Relaxed structures: R-3m PdCoO2(0001) on Pca21 Bi2MoO6(120)

16 cells of PdCoO2(0001) on 1 of Bi2MoO6(120), with [1-210] along [001]; the film is strained by +0.1% and −2.9% in the plane and +0.8% along its normal. The learned potential PET-MAD placed the film on the substrate, for up to three pairs of terminations. DFT then relaxed up to 6 Å on each side of the interface, with the rest of the substrate held and the rest of the film rigid, and the same atoms of each slab alone.

The interface (32 Bi, 32 Co, 16 Mo, 160 O and 32 Pd atoms), relaxed in r2SCAN+rVV10:
272
Lattice="5.4732 0 0 0 19.5393 0 0 0 44.8" pbc="T T F"
O 0.156 5.179 6.776
O 3.651 7.038 7.321
Mo 5.077 6.279 7.959
O 0.628 7.691 8.474
O 0.793 13.963 8.634
Bi 0.195 2.268 8.768
O 1.781 5.245 8.949
Bi 2.814 11.96 8.946
O 3.595 3.028 9.037
O 1.574 0.433 9.135
O 1.47 10.358 9.116
Bi 2.615 8.443 9.236
O 4.085 10.295 9.203
O 4.472 0.548 9.255
O 4.462 5.443 9.512
O 4.035 15.301 9.55
Bi 0.206 18.336 9.494
Mo 2.772 4.371 10.026
Mo 5.345 14.275 10.07
O 1.313 3.134 10.566
O 4.475 12.756 10.649
O 1.829 12.81 10.824
Bi 2.801 0.66 10.883
Bi 5.444 10.233 10.898
O 1.533 8.384 11.222
O 1.622 18.218 11.203
O 4.364 18.231 11.245
O 4.279 8.361 11.285
O 0.659 15.278 11.363
O 4.126 3.127 11.521
O 2.785 5.421 11.505
O 0.519 1.037 11.82
Bi 0.1 6.636 11.782
Bi 2.857 16.432 11.814
O 3.263 10.809 11.878
Mo 2.788 12.482 12.339
Mo 0.075 2.747 12.467
O 3.452 14.115 12.847
O 0.578 4.409 13.021
Bi 2.802 8.713 13.024
Bi 0.033 18.65 13.081
O 0.512 9.777 13.422
O 2.032 2.37 13.529
O 1.545 6.947 13.547
O 1.467 12.21 13.459
O 3.339 19.484 13.464
O 4.282 6.89 13.631
O 1.613 16.672 13.626
O 4.35 16.717 13.561
O 4.769 2.103 13.924
Bi 2.755 5.149 13.907
Bi 0.076 14.911 13.925
O 4.203 11.834 14.015
Mo 2.839 1.269 14.667
Mo 0.102 11.001 14.756
O 1.467 0.436 15.408
Bi 0.018 7.121 15.516
O 2.032 10.167 15.499
Bi 2.813 16.898 15.498
O 1.545 5.38 15.792
O 4.35 15.137 15.797
O 4.282 5.323 15.876
O 4.769 9.899 15.894
O 1.613 15.092 15.862
O 4.203 0.06 15.964
O 3.249 2.493 16.001
O 0.602 12.325 15.959
O 0.602 17.612 16.232
O 3.249 7.827 16.305
Bi 2.813 13.271 16.349
Bi 0.018 3.487 16.362
Mo 2.839 9.52 16.945
Mo 0.102 19.221 17.013
Bi 2.755 5.715 17.595
Bi 0.076 15.471 17.608
O 0.512 1.376 17.652
O 3.339 11.13 17.726
O 0.512 6.71 17.956
O 1.467 9.142 17.993
O 3.339 16.417 17.998
O 1.545 3.879 18.082
O 4.35 13.649 18.095
O 2.032 18.842 18.063
O 4.282 3.823 18.165
O 1.613 13.605 18.16
Bi 2.755 2.081 18.441
O 4.203 8.766 18.549
Bi 0.076 11.844 18.459
O 4.769 18.575 18.459
Mo 2.839 17.741 19.201
Mo 0.102 7.933 19.29
O 1.467 16.908 19.942
O 2.032 7.099 20.033
Bi 2.813 13.831 20.033
Bi 0.018 4.054 20.05
O 4.298 2.188 20.348
O 1.545 2.312 20.326
O 4.35 12.069 20.331
O 4.751 6.853 20.41
O 0.621 9.27 20.501
O 1.565 12.084 20.493
O 3.346 18.876 20.546
O 4.202 16.303 20.571
O 3.287 4.74 20.826
Bi 0.093 0.419 20.886
Bi 2.646 10.1 21.012
Mo 2.797 6.404 21.456
O 0.924 14.73 21.561
Mo 5.438 16.222 21.819
Bi 2.921 2.519 22.123
O 1.292 5.965 22.234
O 3.156 8.107 22.202
Bi 0.055 12.316 22.225
O 0.611 17.844 22.155
O 5.409 3.62 22.444
O 3.516 13.763 22.437
O 4.367 0.742 22.684
O 1.587 0.779 22.747
O 1.549 10.531 22.827
O 4.128 5.925 23.039
O 4.258 10.576 23.067
Bi 2.81 18.451 23.208
Bi 5.198 8.55 23.337
O 4.559 16.064 23.379
Mo 0.038 4.962 23.661
O 1.962 4.17 23.938
Mo 2.774 14.38 23.989
O 1.878 15.986 24.062
O 1.581 13.113 24.303
Bi 0.083 0.856 24.575
O 0.67 6.591 24.614
Bi 2.665 10.67 24.681
O 3.442 2.128 24.936
O 3.688 8.618 24.923
O 1.442 18.597 24.898
O 4.312 18.614 24.873
O 4.839 4.181 25.041
O 1.133 9.155 25.18
O 3.923 14.217 25.244
Bi 0.164 16.985 25.408
Mo 2.682 3.628 25.519
O 3.063 5.554 25.837
Bi 2.17 7.396 25.789
O 1.212 2.945 26.043
O 4.261 1.208 27.818
O 2.9 3.66 27.791
O 2.816 8.463 27.797
O 1.484 10.984 27.799
O 4.217 10.973 27.8
O 0.124 13.421 27.832
O 2.857 13.413 27.835
O 1.492 15.864 27.795
O 4.242 15.864 27.817
O 0.14 18.275 27.785
O 1.511 1.189 27.866
O 0.132 3.663 27.941
O 4.244 6.107 27.906
O 1.484 6.164 27.857
O 0.13 8.507 27.854
O 2.877 18.285 27.853
Co 0.139 0.372 28.749
Co 0.115 10.154 28.739
Co 2.844 10.174 28.732
Co 1.486 12.592 28.73
Co 4.229 12.591 28.724
Co 0.13 15.033 28.743
Co 2.866 15.027 28.727
Co 2.886 0.365 28.75
Co 1.516 2.813 28.787
Co 4.253 2.806 28.769
Co 0.118 5.277 28.797
Co 2.871 5.287 28.784
Co 4.23 7.71 28.788
Co 1.507 17.465 28.756
Co 4.244 17.465 28.762
Co 1.471 7.723 28.857
O 4.208 9.339 29.744
O 0.118 11.765 29.738
O 2.86 11.752 29.733
O 1.499 14.206 29.74
O 4.231 14.203 29.738
O 2.872 16.635 29.746
O 1.508 19.076 29.747
O 0.144 1.977 29.762
O 2.885 1.981 29.761
O 1.512 4.443 29.772
O 4.221 4.433 29.77
O 0.107 6.898 29.804
O 2.86 6.877 29.793
O 1.487 9.356 29.766
O 0.139 16.638 29.756
O 4.253 19.077 29.754
Pd 0.138 1.992 31.741
Pd 2.875 1.991 31.741
Pd 1.503 4.441 31.746
Pd 4.237 4.441 31.746
Pd 1.492 9.339 31.741
Pd 4.227 9.332 31.731
Pd 0.125 11.771 31.727
Pd 2.864 11.76 31.726
Pd 1.5 14.208 31.728
Pd 4.233 14.207 31.726
Pd 0.135 16.646 31.735
Pd 2.871 16.647 31.731
Pd 1.506 19.088 31.732
Pd 4.242 19.088 31.735
Pd 0.12 6.891 31.761
Pd 2.865 6.879 31.755
O 0.133 1.998 33.74
O 2.869 1.998 33.74
O 1.501 4.441 33.74
O 4.237 4.441 33.74
O 0.133 6.883 33.74
O 2.869 6.883 33.74
O 1.501 9.325 33.74
O 4.237 9.325 33.74
O 0.133 11.768 33.74
O 2.869 11.768 33.74
O 1.501 14.21 33.74
O 4.237 14.21 33.74
O 0.133 16.653 33.74
O 2.869 16.653 33.74
O 1.501 19.095 33.74
O 4.237 19.095 33.74
Co 1.5 1.17 34.714
Co 4.237 1.17 34.714
Co 0.132 3.612 34.714
Co 2.868 3.612 34.714
Co 1.5 6.054 34.714
Co 4.237 6.054 34.714
Co 0.132 8.497 34.714
Co 2.868 8.497 34.714
Co 1.5 10.939 34.714
Co 4.237 10.939 34.714
Co 0.132 13.382 34.714
Co 2.868 13.382 34.714
Co 1.5 15.824 34.714
Co 4.237 15.824 34.714
Co 0.132 18.267 34.714
Co 2.868 18.267 34.714
O 0.131 0.342 35.668
O 2.868 0.342 35.668
O 1.5 2.785 35.668
O 4.236 2.785 35.668
O 0.131 5.227 35.668
O 2.868 5.227 35.668
O 1.5 7.669 35.668
O 4.236 7.669 35.668
O 0.131 10.112 35.668
O 2.868 10.112 35.668
O 1.5 12.554 35.668
O 4.236 12.554 35.668
O 0.131 14.997 35.668
O 2.868 14.997 35.668
O 1.5 17.439 35.668
O 4.236 17.439 35.668
Pd 0.143 0.333 37.744
Pd 2.88 0.333 37.744
Pd 1.511 2.775 37.744
Pd 4.248 2.775 37.744
Pd 0.143 5.218 37.744
Pd 2.88 5.218 37.744
Pd 1.511 7.66 37.744
Pd 4.248 7.66 37.744
Pd 0.143 10.102 37.744
Pd 2.88 10.102 37.744
Pd 1.511 12.545 37.744
Pd 4.248 12.545 37.744
Pd 0.143 14.987 37.744
Pd 2.88 14.987 37.744
Pd 1.511 17.43 37.744
Pd 4.248 17.43 37.744

The strained slab of R-3m PdCoO2(0001) alone (32 Co, 64 O and 32 Pd atoms), relaxed in r2SCAN+rVV10:
128
Lattice="5.4732 0 0 0 19.5393 0 0 0 23.04" pbc="T T F"
O 1.545 1.085 6.561
O 4.281 1.085 6.561
O 0.176 3.528 6.561
O 2.913 3.528 6.561
O 1.545 5.97 6.561
O 4.281 5.97 6.561
O 0.176 8.413 6.561
O 2.913 8.412 6.561
O 1.545 10.855 6.561
O 4.281 10.855 6.561
O 0.176 13.297 6.561
O 2.913 13.297 6.561
O 1.544 15.74 6.561
O 4.281 15.74 6.561
O 0.176 18.182 6.561
O 2.913 18.182 6.561
Co 0.176 0.261 7.455
Co 2.913 0.261 7.455
Co 1.545 2.704 7.455
Co 4.281 2.704 7.455
Co 0.176 5.146 7.455
Co 2.913 5.146 7.455
Co 1.545 7.588 7.455
Co 4.281 7.588 7.455
Co 0.176 10.031 7.455
Co 2.913 10.031 7.455
Co 1.545 12.473 7.455
Co 4.281 12.473 7.455
Co 0.176 14.916 7.455
Co 2.913 14.916 7.455
Co 1.545 17.358 7.455
Co 4.281 17.358 7.455
O 0.176 1.874 8.46
O 2.913 1.874 8.461
O 1.544 4.316 8.461
O 4.282 4.316 8.46
O 0.176 6.759 8.461
O 2.913 6.759 8.46
O 1.545 9.201 8.46
O 4.281 9.201 8.46
O 0.176 11.644 8.461
O 2.913 11.644 8.46
O 1.545 14.086 8.46
O 4.281 14.086 8.461
O 0.176 16.528 8.46
O 2.913 16.529 8.461
O 1.545 18.971 8.461
O 4.281 18.971 8.461
Pd 0.176 1.879 10.439
Pd 2.912 1.879 10.439
Pd 1.544 4.322 10.439
Pd 4.28 4.322 10.439
Pd 0.176 6.764 10.439
Pd 2.912 6.764 10.439
Pd 1.544 9.207 10.439
Pd 4.28 9.207 10.439
Pd 0.176 11.649 10.439
Pd 2.912 11.649 10.439
Pd 1.544 14.091 10.439
Pd 4.28 14.091 10.439
Pd 0.176 16.534 10.439
Pd 2.912 16.534 10.439
Pd 1.544 18.976 10.439
Pd 4.28 18.976 10.439
O 0.175 1.882 12.441
O 2.911 1.882 12.441
O 1.543 4.324 12.441
O 4.28 4.324 12.441
O 0.175 6.767 12.441
O 2.911 6.767 12.441
O 1.543 9.209 12.441
O 4.28 9.209 12.441
O 0.175 11.652 12.441
O 2.911 11.652 12.441
O 1.543 14.094 12.441
O 4.28 14.094 12.441
O 0.175 16.537 12.441
O 2.911 16.537 12.441
O 1.543 18.979 12.441
O 4.28 18.979 12.441
Co 1.542 1.053 13.414
Co 4.279 1.053 13.414
Co 0.174 3.496 13.414
Co 2.91 3.496 13.414
Co 1.542 5.938 13.414
Co 4.279 5.938 13.414
Co 0.174 8.381 13.414
Co 2.91 8.381 13.414
Co 1.542 10.823 13.414
Co 4.279 10.823 13.414
Co 0.174 13.265 13.414
Co 2.91 13.265 13.414
Co 1.542 15.708 13.414
Co 4.279 15.708 13.414
Co 0.174 18.15 13.414
Co 2.91 18.15 13.414
O 0.174 0.226 14.368
O 2.91 0.226 14.368
O 1.542 2.668 14.368
O 4.278 2.668 14.368
O 0.174 5.111 14.368
O 2.91 5.111 14.368
O 1.542 7.553 14.368
O 4.278 7.553 14.368
O 0.174 9.996 14.368
O 2.91 9.996 14.368
O 1.542 12.438 14.368
O 4.278 12.438 14.368
O 0.174 14.88 14.368
O 2.91 14.88 14.368
O 1.542 17.323 14.368
O 4.278 17.323 14.368
Pd 0.185 0.217 16.445
Pd 2.922 0.217 16.445
Pd 1.554 2.659 16.445
Pd 4.29 2.659 16.445
Pd 0.185 5.101 16.445
Pd 2.922 5.101 16.445
Pd 1.554 7.544 16.445
Pd 4.29 7.544 16.445
Pd 0.185 9.986 16.445
Pd 2.922 9.986 16.445
Pd 1.554 12.429 16.445
Pd 4.29 12.429 16.445
Pd 0.185 14.871 16.445
Pd 2.922 14.871 16.445
Pd 1.554 17.314 16.445
Pd 4.29 17.314 16.445
